Relaxed surfaces of La2TiNbN3O3 (R3)

Miller indices refer to the conventional cell with roughly a = 5.7 Å, c = 13.7 Å. A slab's termination, or an adsorbate's site, needn't be the most stable one. Unless it was free, the lattice is the bulk crystal's, which may come from another functional.

A (02-21) slab (20 La, 30 N, 10 Nb, 30 O and 10 Ti atoms), relaxed in r2SCAN with the first 36 atoms held:
100
Lattice="9.8152 0 0 3.2763 10.8579 0 0 0 27.7427" pbc="T T F"
N 8.16 2.175 11.712
N 9.798 7.604 11.712
Nb 6.704 0.939 12.081
Nb 8.342 6.368 12.081
O 6.479 5.261 12.309
O 8.117 10.69 12.309
O 10.671 3.103 12.656
La 1.709 5.408 12.669
O 12.309 8.532 12.656
La 3.347 10.836 12.669
O 5.542 2.558 12.962
O 7.18 7.987 12.962
Ti 4.833 4.465 13.246
Ti 6.471 9.894 13.246
N 2.517 0.872 13.565
N 4.155 6.301 13.565
N 7.233 0.433 13.884
La 8.308 3.416 13.888
N 8.871 5.862 13.884
La 9.947 8.845 13.888
N 3.253 3.656 14.13
N 4.891 9.085 14.13
Nb 1.796 2.42 14.499
Nb 3.435 7.849 14.499
O 9.748 1.313 14.727
O 11.386 6.742 14.727
La 4.979 1.459 15.087
O 5.764 4.584 15.074
La 6.617 6.888 15.087
O 7.402 10.013 15.074
O 10.45 4.039 15.38
O 12.088 9.468 15.38
Ti 8.102 0.517 15.664
Ti 9.74 5.946 15.664
N 7.425 2.353 15.983
N 9.063 7.782 15.983
O 6.214 0.774 7.761
O 7.76 5.978 7.855
O 0.656 0.254 8.066
La 1.516 2.397 8.148
Ti 6.46 6.924 8.648
Ti 4.854 1.547 8.656
N 3.994 3.26 8.662
O 1.692 4.681 8.724
N 5.87 8.714 8.668
La 8.192 0.339 8.847
La 9.775 6.165 9.015
N 8.933 2.801 9.061
N 10.346 8.508 9.149
N 3.427 0.503 9.187
N 5.108 5.878 9.361
Nb 5.053 10.186 9.428
Nb 3.475 4.886 9.62
La 6.743 3.97 10.153
O 3.24 9.513 10.176
O 5.728 1.752 10.309
O 7.394 7.117 10.272
La 8.273 9.391 10.254
O 1.238 1.708 10.42
O 2.477 6.614 10.571
Ti 11.388 8.448 10.636
Ti 9.606 2.948 10.773
N 9.1 4.865 11.094
N 10.662 10.302 11.185
N 3.803 4.32 11.445
La 4.848 7.481 11.435
La 3.376 1.848 11.481
N 5.61 9.866 11.452
La 3.321 4.816 16.184
La 5.172 10.346 16.273
N 2.271 2.015 16.387
N 3.963 7.248 16.377
N 9.886 10.563 16.602
N 8.291 5.109 16.678
Nb 6.778 3.831 16.997
Nb 8.337 9.345 17.053
O 4.799 3.262 17.221
O 6.455 8.325 17.228
O 10.935 6.097 17.433
La 11.419 8.522 17.419
O 9.212 0.646 17.459
La 9.979 2.949 17.462
O 4.027 0.272 17.594
Ti 4.749 7.431 18.045
O 5.959 5.873 18.248
Ti 3.138 1.827 18.342
N 3.982 9.199 18.44
N 9.16 8.768 18.623
N 2.469 3.824 18.661
La 8.311 6.495 18.656
N 7.138 3.274 18.768
La 6.462 0.903 18.875
N 1.541 1.259 19.134
Nb 1.824 5.513 19.129
Nb 3.412 10.849 19.127
N 3.472 6.467 19.295
La 4.898 4.256 19.579
O 4.498 2.001 19.664
O 8.309 0.032 20.038
O 9.971 5.581 20.021

A (11-20) slab (8 La, 12 N, 4 Nb, 12 O and 4 Ti atoms), relaxed in r2SCAN with the first 16 atoms held:
40
Lattice="5.6678 0 0 -0.0059 8.0175 0 0 0 27.3717" pbc="T T F"
O 2.761 5.982 11.877
Nb 2.974 0.099 12.26
La 0.062 2.049 12.26
Ti 2.766 3.963 12.26
La 0.108 6.093 12.26
N 2.795 2.008 12.592
N 1.232 4.217 13.491
N 4.395 7.757 13.533
O 4 4.231 13.881
O 1.546 7.698 13.857
O 5.598 1.973 14.712
La 2.945 2.084 15.095
Nb 0.137 4.108 15.095
La 2.893 6.058 15.095
Ti 5.597 7.972 15.095
N 5.626 6.017 15.427
N 1.996 4.09 8.306
O 1.883 0.059 8.653
O 5.445 2.033 9.027
Nb 0.447 4.003 9.275
La 3.061 2.089 9.41
La 3.032 6.063 9.492
N 5.644 6.074 9.466
Ti 0.259 7.978 9.507
N 4.058 0.156 10.634
N 1.353 3.687 10.888
O 4.17 3.85 10.863
O 1.08 0.129 11.182
N 4.007 0.194 16.271
O 4.249 3.53 16.44
N 1.478 3.896 16.524
O 1.147 0.232 16.684
Ti 3.168 3.858 17.91
La 0.232 6.089 17.901
O 2.697 6.079 17.887
Nb 3.23 0.096 18.004
La 0.209 2.061 17.953
N 2.714 2.082 18.329
O 4.75 4.194 18.828
N 4.806 8.012 18.918

A (01-15) slab (20 La, 30 N, 10 Nb, 30 O and 10 Ti atoms), relaxed in r2SCAN with the first 34 atoms held:
100
Lattice="9.8203 0 0 -3.2746 10.8585 0 0 0 27.7229" pbc="T T F"
Ti 4.868 4.429 11.992
Ti 3.23 9.859 11.992
O 7.659 0.641 12.435
O 6.022 6.071 12.435
N 2.512 0.411 12.653
N 0.875 5.84 12.653
O 6.294 3.167 12.761
La 1.696 3.473 12.786
O 4.657 8.596 12.761
La 0.059 8.902 12.786
Nb 8.259 2.491 13.419
Nb 6.621 7.92 13.419
N 0.188 1.689 13.702
N -1.449 7.118 13.702
O 3.929 4.546 13.816
O 2.291 9.976 13.816
La 4.941 1.49 13.941
La 3.303 6.919 13.941
N -1.121 4.299 13.985
N -2.758 9.729 13.985
Ti 1.593 0.48 14.409
Ti -0.044 5.91 14.409
O 2.747 2.122 14.851
O 1.11 7.551 14.851
N 7.42 1.891 15.07
N 5.783 7.321 15.07
O 1.383 4.647 15.178
La 6.605 4.953 15.202
O -0.255 10.076 15.178
La 4.967 10.382 15.202
Nb 3.347 3.971 15.836
Nb 1.71 9.4 15.836
N 5.097 3.169 16.119
N 3.46 8.598 16.119
O 4.985 4.566 7.553
O 3.384 10.074 7.561
La 1.621 0.754 7.935
N 1.265 3.061 7.971
La 0.024 6.165 8.156
O -0.421 8.538 8.226
N 8.36 4.287 8.494
N 6.786 9.71 8.539
Nb 6.537 4.963 8.553
Nb 4.964 10.44 8.567
N 8.671 1.383 8.915
O 2.16 6.673 8.872
N 6.931 6.827 8.861
O 3.635 0.572 8.975
La 3.15 4.213 8.994
La 1.771 9.406 9.033
Ti -0.096 3.094 9.228
Ti -1.963 8.359 9.32
N 5.914 4.404 10.237
O 0.902 4.561 10.163
N 4.262 9.817 10.217
O 1.431 1.416 10.259
O -0.29 7.08 10.385
La 6.728 2.008 10.516
La 4.935 7.415 10.566
Nb 3.333 1.047 10.962
Nb 1.654 6.426 11.01
N 5.07 0.09 11.227
N 3.458 5.565 11.237
O -2.575 8.582 11.181
O 8.733 2.99 11.302
N 3.852 2.8 11.371
N 2.258 8.209 11.453
La 0.017 0.061 11.594
La -1.552 5.383 11.598
O 0.637 0.685 16.238
O -0.815 5.987 16.168
N 5.434 0.36 16.314
N 3.763 5.789 16.3
La -0.103 3.126 16.43
La -1.769 8.208 16.527
Ti 6.459 1.999 17.02
Ti 4.8 7.363 17.006
O 7.552 3.658 17.202
O 5.911 9.064 17.266
La 3.347 1.025 17.506
N 2.5 3.345 17.48
O 6.404 6.18 17.451
La 1.491 6.371 17.514
N 0.959 8.834 17.533
O 7.961 0.61 17.687
Nb 0.172 0.155 18.066
N -1.461 10.01 18.357
O 5.351 1.972 18.518
N 0.184 4.549 18.478
Nb 8.088 5.401 18.547
O 3.734 7.412 18.534
La 3.103 9.688 18.729
N -0.842 7.185 18.845
N 0.757 1.678 18.9
La 4.935 4.406 18.978
Ti -0.128 8.873 19.131
Ti 1.524 3.474 19.15
N 7.037 4.871 19.879
O 2.895 4.254 20.031
O 1.315 9.586 20.044
